Relaxed surfaces of Ge3Si13 (P1)

Miller indices refer to the conventional cell with roughly a = 6.7 Å, b = 10.3 Å, c = 10.3 Å, alpha = 81.8°, beta = 70.9°, gamma = 83.7°. A slab's termination, or an adsorbate's site, needn't be the most stable one. Unless it was free, the lattice is the bulk crystal's, which may come from another functional.

A (021) slab (18 Ge and 78 Si atoms), relaxed in r2SCAN with the first 38 atoms held:
96
Lattice="6.7139 0 0 1.1217 20.8432 0 0 0 28.0815" pbc="T T F"
Ge 1.128 6.408 11.328
Si 4.472 3.353 11.397
Ge 5.58 11.965 11.715
Ge 2.244 15.027 11.658
Si 2.244 2.752 11.928
Si 6.708 20.547 12.011
Si 3.317 11.342 12.231
Ge 6.7 8.33 12.311
Si 4.473 19.951 12.523
Si 1.133 16.924 12.606
Si 4.439 7.723 12.8
Si 1.111 4.586 12.883
Ge 5.598 16.272 13.103
Si 2.233 13.194 13.208
Si 5.6 3.988 13.372
Si 2.235 0.962 13.467
Si 6.72 12.619 13.729
Si 3.342 9.564 13.784
Si 6.716 0.365 13.982
Si 4.449 18.151 14.043
Ge 4.453 5.874 14.317
Si 1.12 8.982 14.317
Si 2.242 17.552 14.588
Si 5.591 14.456 14.677
Si 2.196 5.292 14.843
Si 5.592 2.217 14.936
Si 3.356 13.863 15.173
Si 6.709 10.826 15.26
Si 3.361 1.637 15.422
Si 1.143 19.42 15.521
Si 1.128 7.153 15.793
Si 4.475 10.229 15.759
Ge 5.605 18.781 16.037
Si 2.236 15.726 16.105
Ge 2.222 3.495 16.423
Ge 5.599 6.557 16.366
Si 6.722 15.124 16.637
Si 3.35 12.077 16.72
Ge 4.984 3.258 6.958
Si 2.546 7.296 7.496
Ge 3.774 16.037 7.498
Si 3.087 4.876 7.923
Si 6.142 11.924 8.062
Si 4.187 13.416 8.077
Si 0.426 7.684 8.228
Si 4.434 1.104 8.279
Ge 0.766 3.877 8.261
Si 7.407 20.447 8.34
Si 1.626 16.359 8.477
Si 1.911 12.436 8.593
Si 5.718 9.576 8.695
Si 1.998 0.255 8.929
Si 6.883 18.18 9.021
Si 3.446 8.793 9.145
Si 6.534 5.755 9.39
Si 4.586 17.41 9.454
Ge 0.991 14.385 9.632
Si 4.323 5.192 9.931
Si 1.075 2.174 9.961
Si 5.445 13.73 10.118
Si 2.265 10.668 10.16
Si 5.578 1.461 10.423
Si 3.417 19.296 10.47
Si 6.761 10.109 10.743
Si 3.37 7.105 10.838
Si 4.495 15.668 11.073
Si 1.197 18.707 11.093
Si 6.666 2.831 16.945
Ge 4.375 20.693 16.988
Si 1.126 11.416 17.207
Si 4.451 8.455 17.281
Si 5.606 16.982 17.64
Si 2.123 20.088 17.599
Si 5.691 4.764 17.921
Ge 2.212 7.827 17.889
Si 6.864 13.313 18.13
Si 3.397 16.28 18.084
Si 3.469 4.142 18.39
Si 6.554 1.129 18.627
Si 4.63 12.727 18.636
Si 1.039 9.74 18.903
Si 4.284 0.369 19.111
Ge 2.441 18.241 19.167
Si 5.489 8.921 19.347
Si 2.596 6.014 19.471
Si 2.88 2.236 19.579
Si 3.647 14.568 19.692
Si 4.002 10.783 19.792
Si 6.656 17.409 19.793
Si 4.881 18.964 19.784
Si 0.323 5.019 19.93
Si 5.073 6.512 19.967
Si 1.377 13.658 20.143
Si 0.755 2.551 20.357
Ge 1.875 11.17 20.772
Ge 6.088 15.22 20.998

A (021) slab (18 Ge and 78 Si atoms), relaxed in r2SCAN with the first 38 atoms held:
96
Lattice="6.7139 0 0 1.1217 20.8432 0 0 0 28.0815" pbc="T T F"
Ge 1.128 6.408 11.328
Si 4.472 3.353 11.397
Ge 5.58 11.965 11.715
Ge 2.244 15.027 11.658
Si 2.244 2.752 11.928
Si 6.708 20.547 12.011
Si 3.317 11.342 12.231
Ge 6.7 8.33 12.311
Si 4.473 19.951 12.523
Si 1.133 16.924 12.606
Si 4.439 7.723 12.8
Si 1.111 4.586 12.883
Ge 5.598 16.272 13.103
Si 2.233 13.194 13.208
Si 5.6 3.988 13.372
Si 2.235 0.962 13.467
Si 6.72 12.619 13.729
Si 3.342 9.564 13.784
Si 6.716 0.365 13.982
Si 4.449 18.151 14.043
Ge 4.453 5.874 14.317
Si 1.12 8.982 14.317
Si 2.242 17.552 14.588
Si 5.591 14.456 14.677
Si 2.196 5.292 14.843
Si 5.592 2.217 14.936
Si 3.356 13.863 15.173
Si 6.709 10.826 15.26
Si 3.361 1.637 15.422
Si 1.143 19.42 15.521
Si 1.128 7.153 15.793
Si 4.475 10.229 15.759
Ge 5.605 18.781 16.037
Si 2.236 15.726 16.105
Ge 2.222 3.495 16.423
Ge 5.599 6.557 16.366
Si 6.722 15.124 16.637
Si 3.35 12.077 16.72
Ge 4.982 3.251 6.949
Si 2.553 7.283 7.498
Ge 3.778 16.028 7.495
Si 3.09 4.864 7.923
Si 6.167 11.891 8.053
Si 4.207 13.403 8.083
Si 0.432 7.667 8.225
Si 4.439 1.103 8.28
Ge 0.764 3.869 8.254
Si 7.416 20.436 8.33
Si 1.632 16.355 8.474
Si 1.912 12.427 8.606
Si 5.728 9.561 8.684
Si 2.003 0.253 8.944
Si 6.887 18.176 9.014
Si 3.451 8.787 9.142
Si 6.538 5.745 9.391
Si 4.583 17.408 9.45
Ge 0.99 14.381 9.628
Si 4.323 5.189 9.929
Si 1.073 2.173 9.959
Si 5.438 13.736 10.122
Si 2.268 10.657 10.164
Si 5.571 1.459 10.421
Si 3.417 19.289 10.473
Si 6.76 10.107 10.738
Si 3.372 7.102 10.837
Si 4.494 15.672 11.076
Si 1.195 18.707 11.091
Si 6.666 2.831 16.944
Ge 4.377 20.692 16.993
Si 1.125 11.417 17.207
Si 4.452 8.457 17.284
Si 5.619 16.982 17.635
Si 2.118 20.107 17.591
Si 5.692 4.764 17.921
Ge 2.211 7.833 17.889
Si 6.869 13.315 18.132
Si 3.404 16.278 18.085
Si 3.467 4.153 18.391
Si 6.55 1.136 18.633
Si 4.632 12.733 18.634
Si 1.039 9.747 18.906
Si 4.274 0.377 19.124
Ge 2.425 18.244 19.125
Si 5.486 8.933 19.35
Si 2.593 6.024 19.474
Si 2.875 2.249 19.583
Si 3.663 14.578 19.699
Si 3.999 10.793 19.792
Si 6.645 17.428 19.778
Si 0.315 5.027 19.927
Si 4.86 19.005 19.871
Si 5.066 6.527 19.959
Si 1.383 13.676 20.139
Si 0.75 2.561 20.36
Ge 1.874 11.184 20.774
Ge 6.105 15.243 21.014

A (101) slab (24 Ge and 104 Si atoms), relaxed in r2SCAN with the first 46 atoms held:
128
Lattice="10.2543 0 0 1.467 20.4602 0 0 0 26.4615" pbc="T T F"
Si 10.244 5.893 10.965
Si 10.977 16.123 10.965
Ge 2.922 9.344 11.249
Ge 3.655 19.574 11.249
Si 6.596 0.259 11.376
Si 7.33 10.489 11.376
Si 9.489 3.766 11.656
Si 3.665 4.905 11.711
Si 10.223 13.996 11.656
Si 4.398 15.135 11.711
Si 6.599 8.348 12.05
Si 7.333 18.578 12.05
Si 0.699 9.492 12.156
Si 1.433 19.722 12.156
Ge 2.973 2.729 12.428
Ge 3.707 12.96 12.428
Si 7.31 3.893 12.542
Si 8.043 14.123 12.542
Si 10.231 7.351 12.828
Si 10.964 17.581 12.828
Si 4.424 8.533 12.934
Si 5.157 18.763 12.934
Si 6.612 1.732 13.231
Si 7.346 11.962 13.231
Ge 0.707 2.89 13.33
Ge 1.44 13.12 13.33
Ge 3.636 6.377 13.596
Ge 4.369 16.607 13.596
Si 8.049 7.51 13.714
Si 8.783 17.74 13.714
Si 10.236 0.708 14.019
Si 10.969 10.938 14.019
Si 4.434 1.874 14.13
Si 5.167 12.105 14.13
Si 7.341 5.363 14.377
Si 8.075 15.593 14.377
Si 1.422 6.524 14.497
Si 2.155 16.754 14.497
Si 4.406 9.971 14.8
Si 5.139 20.201 14.8
Si 8.055 0.883 14.902
Si 8.788 11.113 14.902
Si 0.761 4.38 15.199
Si 1.495 14.61 15.199
Ge 5.145 5.504 15.306
Ge 5.878 15.734 15.306
Ge 2.29 0.501 6.99
Ge 4.251 4.991 7.161
Ge 2.806 10.646 7.167
Ge 5.037 15.265 7.161
Si 10.45 15.357 7.614
Si 6.957 0.336 7.701
Si 6.12 19.993 7.787
Si 9.565 4.638 8.009
Si 7.907 2.808 8.075
Si 2.305 19.443 8.13
Si 1.828 4.341 8.181
Si 1.462 9.039 8.24
Si 4.79 9.713 8.231
Si 2.61 14.661 8.181
Si 5.005 7.354 8.442
Si 9.401 8.888 8.407
Si 5.741 17.633 8.441
Si 8.964 13.837 8.476
Si 10.166 19.254 8.581
Si 1.591 2.059 8.817
Si 2.291 12.387 8.839
Ge 6.496 13.698 8.791
Ge 5.668 3.466 8.868
Si 8.867 6.645 9.206
Si 9.602 16.952 9.197
Si 3.624 18 9.424
Si 2.901 7.7 9.452
Si 5.22 1.117 9.627
Si 5.907 11.343 9.61
Ge 9.577 2.229 9.789
Ge 10.3 12.368 9.774
Si 2.114 5.62 10.133
Si 6.63 6.867 10.13
Si 2.863 15.907 10.132
Si 7.351 17.107 10.129
Si 9.499 10.191 10.429
Si 8.773 0.085 10.546
Si 2.991 1.264 10.536
Si 3.703 11.537 10.513
Si 5.871 4.768 10.886
Si 6.61 14.976 10.867
Si 8.095 8.944 15.548
Si 8.857 19.202 15.537
Si 2.192 10.125 15.619
Si 2.925 20.334 15.631
Si 4.35 3.352 16.038
Si 5.083 13.523 15.994
Ge 8.799 4.537 16.06
Ge 9.534 14.819 16.139
Si 1.46 8.027 16.368
Si 5.907 9.028 16.419
Si 2.177 18.246 16.425
Si 6.694 19.529 16.39
Si 8.1 2.358 16.721
Si 8.722 12.635 16.766
Si 2.143 3.655 17.021
Si 2.962 13.837 16.987
Si 5.947 17.42 17.076
Si 5.274 6.872 17.24
Si 9.465 8.17 17.32
Si 10.17 18.373 17.314
Ge 1.56 1.253 17.642
Si 6.014 2.824 17.658
Ge 2.23 11.471 17.659
Si 6.509 12.641 17.672
Si 9.374 0.98 18.109
Si 6.931 5.255 18.11
Si 9.257 5.879 18.058
Si 3.057 7.404 18.055
Si 10.015 11.2 18.072
Si 3.869 17.73 18.059
Si 9.743 16.169 18.166
Si 6.204 10.362 18.342
Si 5.62 0.427 18.351
Si 7.434 16.209 18.36
Si 3.851 9.714 18.489
Si 4.752 20.02 18.463
Si 5.862 14.616 18.77
Ge 1.572 5.301 18.941
Ge 3.536 15.296 19.019
Si 9.364 19.941 19.018
Si 8.642 9.635 19.072

A (10-1) slab (18 Ge and 78 Si atoms), relaxed in r2SCAN with the first 38 atoms held:
96
Lattice="10.2543 0 0 2.1987 13.8012 0 0 0 27.7932" pbc="T T F"
Si 5.82 8.884 11.231
Ge 7.281 6.98 11.303
Si 1.472 1.389 11.532
Si 5.121 13.329 11.606
Ge 9.548 7.735 11.824
Si 11.019 5.849 11.927
Si 5.098 0.255 12.139
Ge 8.799 12.187 12.18
Si 2.945 6.602 12.41
Si 4.392 4.741 12.508
Si 2.214 11.093 12.743
Si 11.021 12.951 12.69
Si 6.59 5.427 12.987
Si 8.075 3.596 13.051
Si 5.841 9.97 13.32
Si 4.391 11.829 13.275
Si 1.473 2.48 13.635
Si 10.265 4.339 13.577
Si 8.029 10.649 13.844
Si 9.493 8.819 13.953
Si 5.116 1.358 14.221
Si 3.658 3.222 14.158
Ge 11.715 9.566 14.439
Si 2.913 7.664 14.508
Si 7.323 2.077 14.694
Si 8.806 0.246 14.778
Ge 5.11 8.451 15.021
Ge 6.619 6.533 15.107
Si 0.733 0.978 15.303
Si 4.375 12.906 15.384
Si 8.833 7.292 15.615
Si 10.278 5.431 15.676
Si 6.553 13.666 15.886
Ge 8.014 11.762 15.959
Si 2.205 6.171 16.188
Si 3.655 4.31 16.261
Ge 10.28 12.517 16.479
Si 11.752 10.631 16.583
Ge 8.226 2.474 7.236
Ge 7.785 7.363 7.188
Si 3.913 9.362 7.332
Si 2.237 2.045 7.584
Si 10.243 1.294 7.927
Si 1.286 6.283 7.939
Si 6.101 8.994 7.947
Si 6.241 0.883 8.217
Si 3.848 0.43 8.257
Si 9.857 7.783 8.394
Si 3.385 7.305 8.488
Si 9.614 12.745 8.689
Si 11.909 13.036 8.8
Si 3.238 11.204 8.898
Si 4.941 5.664 9.057
Si 7.253 5.934 9.108
Si 8.609 3.956 9.187
Si 5.273 12.32 9.479
Si 6.66 10.454 9.624
Ge 10.852 4.786 9.721
Si 2.102 2.885 9.791
Si 10.348 9.284 10.103
Si 8.858 11.07 10.067
Ge 4.282 3.744 10.32
Ge 5.848 1.808 10.463
Si 2.291 9.967 10.674
Si 3.675 8.062 10.752
Si 9.563 0.588 10.935
Si 8.103 2.505 10.954
Ge 7.34 3.194 16.832
Si 5.805 5.112 16.904
Si 5.027 9.556 17.143
Si 3.648 11.455 17.051
Si 0.829 2.028 17.418
Si 9.6 3.909 17.361
Si 8.707 8.392 17.68
Si 7.24 10.202 17.673
Si 3.01 2.749 17.935
Si 4.501 0.906 18.039
Si 10.894 9.033 18.154
Si 2.035 7.179 18.312
Si 6.695 1.717 18.597
Si 10.266 13.568 18.685
Ge 0.172 0.13 18.751
Si 4.063 8.31 18.902
Si 5.66 6.498 19.012
Si 7.949 6.814 19.185
Si 3.961 12.227 19.295
Ge 7.751 11.729 19.433
Si 9.089 4.82 19.535
Si 1.209 5.244 19.481
Si 5.094 4.429 19.819
Si 11.468 10.502 19.813
Ge 6.033 13.384 19.994
Si 2.855 3.649 20.114
Si 3.395 10.166 20.445
Ge 7.092 3.225 20.517
Si 9.861 12.107 20.507

A (110) slab (12 Ge and 52 Si atoms), relaxed in r2SCAN with the first 25 atoms held:
64
Lattice="10.2555 0 0 0.7308 11.6046 0 0 0 25.2974" pbc="T T F"
Ge 5.107 10.709 10.618
Ge 4.395 6.203 10.739
Si 2.898 4.349 10.977
Si 2.878 11.452 11.07
Si 1.451 9.594 11.345
Si 0.721 5.125 11.435
Si 9.514 3.29 11.689
Si 9.517 10.383 11.742
Si 8.081 8.535 12.032
Si 7.332 4.078 12.125
Si 5.885 2.232 12.358
Ge 5.859 9.321 12.486
Ge 3.671 3.028 12.811
Si 4.363 7.473 12.767
Ge 2.162 1.129 13.089
Si 2.178 8.269 13.172
Si 0.726 6.417 13.421
Si 10.223 1.974 13.509
Ge 8.775 0.079 13.763
Si 8.798 7.212 13.85
Si 7.32 5.382 14.102
Si 6.556 0.884 14.161
Si 5.837 10.668 14.461
Si 5.119 6.141 14.558
Si 3.644 4.318 14.83
Ge 4.245 5.827 7.074
Si 10.231 5.394 7.54
Ge 1.27 10.418 7.733
Ge 7.618 8.425 7.849
Si 2.225 4.72 7.909
Si 6.253 4.345 8.228
Si 8.62 3.849 8.333
Si 9.262 10.168 8.437
Si 3.813 7.528 8.827
Si 5.056 2.489 8.929
Si 2.763 2.763 8.983
Si 5.578 9.081 8.961
Si 1.226 0.925 9.191
Si 1.603 8.444 9.294
Si 10.344 6.576 9.59
Si 9.424 2.037 9.678
Si 8.025 0.197 9.979
Si 8.099 7.311 10.016
Si 6.659 5.434 10.325
Si 5.864 0.927 10.402
Si 3.684 11.504 15.007
Si 1.464 5.094 15.248
Si 2.116 9.719 15.177
Si 10.254 3.312 15.446
Si 10.136 10.418 15.704
Si 8.073 3.979 15.846
Si 8.766 8.452 15.895
Ge 6.833 1.992 16.252
Ge 6.507 9.318 16.419
Si 5.054 7.287 16.615
Si 2.773 7.995 16.575
Si 4.617 3.152 16.713
Si 0.603 1.511 16.76
Si 2.947 1.298 16.936
Si 0.89 6.69 16.854
Si 8.84 0.484 17.351
Si 7.581 5.608 17.397
Si 9.169 7.284 17.964
Ge 5.324 5.292 18.132

A (1-10) slab (12 Ge and 52 Si atoms), relaxed in r2SCAN with the first 24 atoms held:
64
Lattice="10.2555 0 0 -3.6627 12.3222 0 0 0 24.361" pbc="T T F"
Si -0.736 8.944 10.272
Si 3.654 7.793 10.514
Ge 2.915 3.306 10.572
Si 7.312 2.136 10.812
Si 2.925 10.01 10.904
Ge 6.558 4.372 11.22
Si 7.318 8.866 11.154
Si 0.697 3.301 11.47
Si 6.563 11.06 11.565
Si 0.741 9.973 11.806
Si 0.025 5.513 11.89
Si 4.363 4.366 12.164
Si 0.025 12.187 12.197
Si 3.655 6.579 12.547
Si 4.378 11.046 12.458
Si 7.313 0.947 12.847
Ge 8.067 5.455 12.804
Ge -2.197 12.124 13.103
Si 7.294 7.683 13.186
Si 1.473 6.533 13.447
Ge 0.714 2.089 13.53
Si 5.123 0.936 13.73
Si 0.756 8.747 13.829
Si 5.117 7.612 14.085
Ge 5.407 8.745 7.258
Si 6.519 2.578 7.356
Si 2.925 8.272 7.368
Ge 8.984 3.161 7.641
Si 1.475 9.895 7.921
Si -0.867 9.88 8.036
Si 5.196 4.222 8.191
Si 5.111 10.785 8.399
Si 2.896 4.406 8.452
Ge -1.459 5.292 8.716
Si 2.291 6.658 8.915
Si 2.929 11.358 8.924
Si -1.323 11.917 9.018
Si 5.892 1.257 9.203
Si 6.541 5.797 9.204
Ge -3.636 12.311 9.487
Si 5.789 7.975 9.6
Si 0.086 6.735 9.837
Si 9.478 2.284 9.891
Si 3.726 1.093 10.134
Si 4.354 3.098 14.194
Si 8.757 1.958 14.464
Si 4.318 9.839 14.528
Ge -1.432 8.631 14.762
Si 8.018 4.2 14.875
Si 2.203 2.918 15.164
Si -2.201 10.839 15.178
Si 5.754 4.588 15.319
Si 1.508 5.132 15.412
Si 2.094 9.942 15.401
Si 5.832 11.284 15.599
Si -0.684 5.625 15.913
Ge 1.575 12.267 15.943
Si 2.849 0.079 16.177
Si 5.296 6.627 16.301
Si 2.966 6.579 16.435
Ge 9.27 1.027 16.679
Si 1.484 8.213 16.819
Si -0.86 7.657 16.921
Si 1.477 1.668 17.029

A (1-10) slab (12 Ge and 52 Si atoms), relaxed in r2SCAN with the first 24 atoms held:
64
Lattice="10.2555 0 0 -3.6627 12.3222 0 0 0 24.361" pbc="T T F"
Si -0.736 8.944 10.272
Si 3.654 7.793 10.514
Ge 2.915 3.306 10.572
Si 7.312 2.136 10.812
Si 2.925 10.01 10.904
Ge 6.558 4.372 11.22
Si 7.318 8.866 11.154
Si 0.697 3.301 11.47
Si 6.563 11.06 11.565
Si 0.741 9.973 11.806
Si 0.025 5.513 11.89
Si 4.363 4.366 12.164
Si 0.025 12.187 12.197
Si 3.655 6.579 12.547
Si 4.378 11.046 12.458
Si 7.313 0.947 12.847
Ge 8.067 5.455 12.804
Ge -2.197 12.124 13.103
Si 7.294 7.683 13.186
Si 1.473 6.533 13.447
Ge 0.714 2.089 13.53
Si 5.123 0.936 13.73
Si 0.756 8.747 13.829
Si 5.117 7.612 14.085
Ge 5.404 8.74 7.262
Si 6.524 2.598 7.395
Si 2.938 8.278 7.46
Ge 8.997 3.161 7.634
Si 1.469 9.919 7.901
Si -0.871 9.877 8.037
Si 5.181 4.239 8.192
Si 2.869 4.366 8.426
Si 5.11 10.784 8.405
Ge -1.458 5.289 8.719
Si 2.295 6.609 8.933
Si 2.929 11.36 8.922
Si -1.324 11.917 9.018
Si 5.891 1.246 9.209
Si 6.539 5.798 9.201
Ge -3.636 12.313 9.485
Si 5.792 7.973 9.602
Si 0.087 6.733 9.838
Si 9.477 2.285 9.891
Si 3.723 1.093 10.137
Si 4.356 3.097 14.191
Si 8.758 1.961 14.465
Si 4.318 9.841 14.528
Ge -1.435 8.629 14.758
Si 8.021 4.203 14.879
Si 2.203 2.927 15.159
Si -2.2 10.831 15.179
Si 5.756 4.587 15.319
Si 1.512 5.129 15.412
Si 2.091 9.986 15.387
Si 5.833 11.288 15.594
Si -0.679 5.629 15.913
Ge 1.584 12.3 15.964
Si 2.85 0.062 16.175
Si 5.295 6.629 16.295
Si 2.968 6.554 16.467
Ge 9.272 1.027 16.677
Si 1.467 8.205 16.722
Si -0.862 7.664 16.924
Si 1.482 1.66 17.012

A (100) slab (12 Ge and 52 Si atoms), relaxed in r2SCAN with the first 32 atoms held:
64
Lattice="10.2555 0 0 -1.4659 10.1489 0 0 0 24.2195" pbc="T T F"
Si 8.05 0.398 10.125
Si 1.444 1.718 10.149
Ge 5.112 2.949 10.118
Ge 8.754 4.197 10.126
Si 2.222 5.52 10.114
Si 5.851 6.772 10.131
Si -0.764 8.047 10.112
Si 2.953 9.291 10.117
Si 5.87 0.813 10.922
Si 9.508 2.069 10.925
Si 2.894 3.406 10.891
Si 6.56 4.676 10.939
Ge 0.009 5.939 10.929
Si 3.67 7.195 10.926
Si 7.314 8.448 10.92
Ge 0.732 9.731 10.924
Si 5.884 0.831 13.28
Si 9.51 2.094 13.282
Ge 2.91 3.424 13.281
Si 6.587 4.662 13.295
Si -0.019 5.92 13.325
Si 3.658 7.209 13.295
Si 7.319 8.448 13.289
Si 0.701 9.689 13.317
Si 7.32 2.538 14.045
Ge 3.662 1.243 14.09
Si 0.682 3.801 14.064
Si 4.409 5.117 14.09
Si 8.047 6.346 14.094
Si 1.456 7.596 14.091
Si 5.135 8.88 14.082
Si 8.771 10.136 14.09
Ge 0.748 3.842 6.462
Si 5.098 8.896 6.618
Si 3.678 1.225 6.683
Si 8.013 6.319 7.342
Si -0.005 0.076 7.493
Si 7.335 2.553 7.479
Si 4.404 5.101 7.487
Si 1.562 7.676 7.495
Si 7.953 0.319 7.73
Ge 1.567 1.82 7.7
Si 5.047 2.875 7.655
Si 8.925 4.221 7.683
Si 2.121 5.44 7.717
Si 5.81 6.932 7.745
Si -0.728 8.037 7.716
Si 3.06 9.427 7.726
Si 3.692 1.111 16.547
Ge 7.329 2.333 16.505
Ge 0.828 3.88 16.512
Si 4.256 5.118 16.479
Si 8.064 6.331 16.489
Si 1.611 7.589 16.474
Si 5.097 8.987 16.474
Si 8.625 10.128 16.483
Si 1.448 1.618 16.745
Si 5.062 2.962 16.748
Si 5.815 6.807 16.727
Si -0.642 8.043 16.705
Si 8.77 4.161 16.844
Si 8.037 0.302 17.623
Ge 2.967 9.238 17.648
Ge 2.203 5.565 17.726

A (1-22) slab (24 Ge and 104 Si atoms), relaxed in r2SCAN with the first 32 atoms held:
128
Lattice="13.9773 0 0 -4.3017 14.8959 0 0 0 26.5568" pbc="T T F"
Si 2.123 0.654 13.323
Ge 8.6 2.487 13.341
Si 4.828 3.42 13.318
Si 1.075 4.341 13.33
Si 11.281 5.268 13.305
Si 7.523 6.207 13.306
Si 3.771 7.132 13.323
Ge -0.001 8.07 13.324
Si 10.203 9 13.3
Si 6.453 9.901 13.303
Ge 2.684 10.842 13.302
Si -1.087 11.768 13.279
Si 9.174 12.737 13.304
Si 5.389 13.702 13.304
Si 1.611 14.62 13.278
Si 12.371 1.57 13.36
Si -0.001 0.009 14.115
Si 10.241 0.933 14.137
Si 6.417 1.865 14.109
Si 2.684 2.801 14.11
Si -1.075 3.74 14.122
Si 9.143 4.688 14.094
Si 5.379 5.584 14.098
Si 1.634 6.495 14.111
Si 11.793 7.436 14.072
Si 8.063 8.367 14.086
Si 4.324 9.287 14.11
Si 0.513 10.267 14.122
Si -3.22 11.169 14.084
Ge 6.992 12.108 14.089
Ge 3.233 13.078 14.124
Ge -0.551 13.966 14.064
Ge -4.17 14.852 6.519
Si 6.594 1.564 6.558
Si 9.455 4.625 6.6
Si 3.366 12.871 6.608
Si 8.185 8.273 6.673
Ge 7.379 3.696 7.199
Si -3.153 11.122 7.43
Si 10.276 0.822 7.464
Si 7.077 12.005 7.469
Si -0.415 13.854 7.47
Ge 2.865 2.805 7.587
Si -0.907 3.728 7.564
Ge -0.077 5.996 7.598
Si -2.082 7.268 7.605
Ge 4.418 9.033 7.563
Si 0.734 10.079 7.638
Si 1.32 12.329 7.65
Si 8.07 0.078 7.654
Si 4.582 1.168 7.739
Si 10.82 3.093 7.744
Ge 3.365 5.18 7.743
Si 9.636 6.72 7.726
Si 4.842 11.416 7.75
Si 7.736 14.23 7.679
Si 0.62 2.006 7.777
Si 2.146 8.235 7.793
Si -1.527 9.527 7.839
Si 8.658 10.336 7.751
Si -2.673 13.366 7.776
Si 5.789 5.232 7.93
Si 6.277 7.567 7.85
Si 8.04 0.314 10.037
Si 6.785 4.245 10.014
Si 4.346 1.29 10.135
Si 10.709 3.148 10.12
Ge -0.573 5.907 10.122
Si 9.657 6.818 10.122
Si 2.133 8.639 10.136
Si 1.057 12.406 10.085
Ge 7.523 14.25 10.135
Si 0.537 2.22 10.153
Si 3.187 4.985 10.176
Si 5.899 7.828 10.207
Si -1.638 9.623 10.225
Si 8.606 10.541 10.151
Ge 4.82 11.494 10.18
Si -2.688 13.323 10.151
Ge 8.466 2.574 10.795
Ge 2.17 0.635 10.927
Si 11.233 5.285 10.939
Si -0.008 8.092 10.942
Si 10.186 8.969 10.939
Si 2.636 10.827 10.9
Si -1.074 11.802 10.916
Si 9.163 12.688 10.944
Si 5.325 13.722 10.936
Si 1.617 14.581 10.898
Ge 12.343 1.604 10.962
Si 4.787 3.462 10.972
Si 1.074 4.358 10.967
Si 7.506 6.268 10.958
Si 3.764 7.142 10.977
Si 6.469 9.955 10.969
Si 8.032 8.412 16.275
Si 13.863 0.141 16.525
Si 10.134 0.863 16.532
Si 6.564 1.912 16.512
Si 2.53 2.801 16.505
Si -0.995 3.629 16.527
Si 5.496 5.557 16.512
Si 1.619 6.664 16.512
Si 4.261 9.271 16.515
Si 0.543 10.142 16.498
Si -3.169 11.052 16.499
Ge 8.951 4.698 16.578
Ge -2.199 7.634 16.554
Si 7.002 12.206 16.564
Si 3.268 13.222 16.581
Ge -0.58 13.981 16.591
Si 3.227 5.013 16.748
Si -2.855 13.345 16.744
Si 4.332 1.362 16.756
Si 10.72 3.112 16.759
Si -0.577 5.902 16.771
Si 4.819 11.506 16.78
Si 1.124 12.354 16.752
Si 6.001 7.794 17.223
Si 9.562 6.94 17.267
Ge 8.568 10.502 17.314
Si 7.501 14.339 17.432
Si 8.052 0.404 17.575
Si 0.524 2.161 17.623
Si 6.89 3.992 17.607
Ge 2.17 8.743 17.68
Ge -1.533 9.735 17.732
Si 8.028 8.337 18.662
